Relaxed structures from a DFT study of the gas-phase abstraction Al(CH3CH(CH3)O)(CH3)2 + CH3 → Al(CH3C(CH3)O)(CH3)2 + CH4

They can include metastable forms and fragments. Learned potentials proposed many of the starting structures.

A free molecule (1 Al, 5 C, 12 H and 1 O atoms, doublet), relaxed in ωB97X-D3(BJ):
19
pbc="F F F"
Al -0.22 -0.421 1.282
C 1.682 -0.368 1.695
H 1.95 -1.047 2.521
H 1.986 0.647 2.006
H 2.296 -0.632 0.818
C -1.626 -0.778 2.573
H -1.553 -1.809 2.961
H -1.545 -0.111 3.449
H -2.632 -0.653 2.141
C -0.622 -0.355 -2.723
H 0.077 -0.244 -3.567
H -0.881 -1.421 -2.62
H -1.557 0.182 -2.989
C -0.028 0.173 -1.456
C 0.707 1.478 -1.445
H 1.342 1.574 -0.547
H 0.005 2.339 -1.443
H 1.354 1.579 -2.33
O -0.734 -0.133 -0.326

The reactants' complex (1 Al, 6 C, 16 H and 1 O atoms, doublet), relaxed in ωB97X-D3(BJ):
24
pbc="F F F"
Al -0.145 -0.307 1.164
C -0.647 -1.797 2.323
H -1.236 -2.558 1.784
H 0.256 -2.303 2.71
H -1.231 -1.469 3.199
C 0.538 1.403 1.838
H 1.592 1.294 2.15
H -0.02 1.758 2.721
H 0.51 2.203 1.079
C 2.127 0.21 -1.503
H 2.547 -0.798 -1.649
H 2.505 0.867 -2.304
H 2.491 0.599 -0.539
C 0.602 0.144 -1.513
H 0.216 1.174 -1.351
C 0.059 -0.36 -2.847
H 0.431 -1.379 -3.04
H -1.041 -0.398 -2.824
H 0.37 0.292 -3.678
O 0.145 -0.705 -0.481
C -2.432 0.502 0.708
H -2.811 -0.438 0.3
H -2.682 0.771 1.738
H -2.143 1.295 0.014
